Relaxed surfaces of VTcN4H4 (Pmma)

Miller indices refer to the conventional cell with roughly a = 10.8 Å, b = 2.8 Å, c = 4.9 Å. A slab's termination, or an adsorbate's site, needn't be the most stable one. Unless it was free, the lattice is the bulk crystal's, which may come from another functional.

A (100) slab (8 H, 8 N, 2 Tc and 2 V atoms), relaxed in r2SCAN+rVV10:
20
Lattice="2.8377 0 0 0 4.9215 0 0 0 24.3705" pbc="T T F"
H 1.419 0.85 7.284
H 0 3.242 7.277
N 1.419 0.798 8.299
N 0 3.328 8.288
V 0 0.001 9.457
Tc 1.419 2.46 9.462
N 1.419 0.794 10.621
N 0 3.331 10.636
H 1.419 0.829 11.635
H 0 3.268 11.648
H 0 1.653 12.722
H 1.419 4.092 12.736
N 0 1.591 13.735
N 1.419 4.128 13.749
Tc 1.419 2.461 14.908
V 0 4.92 14.913
N 0 1.594 16.083
N 1.419 4.124 16.072
H 0 1.68 17.094
H 1.419 4.071 17.086
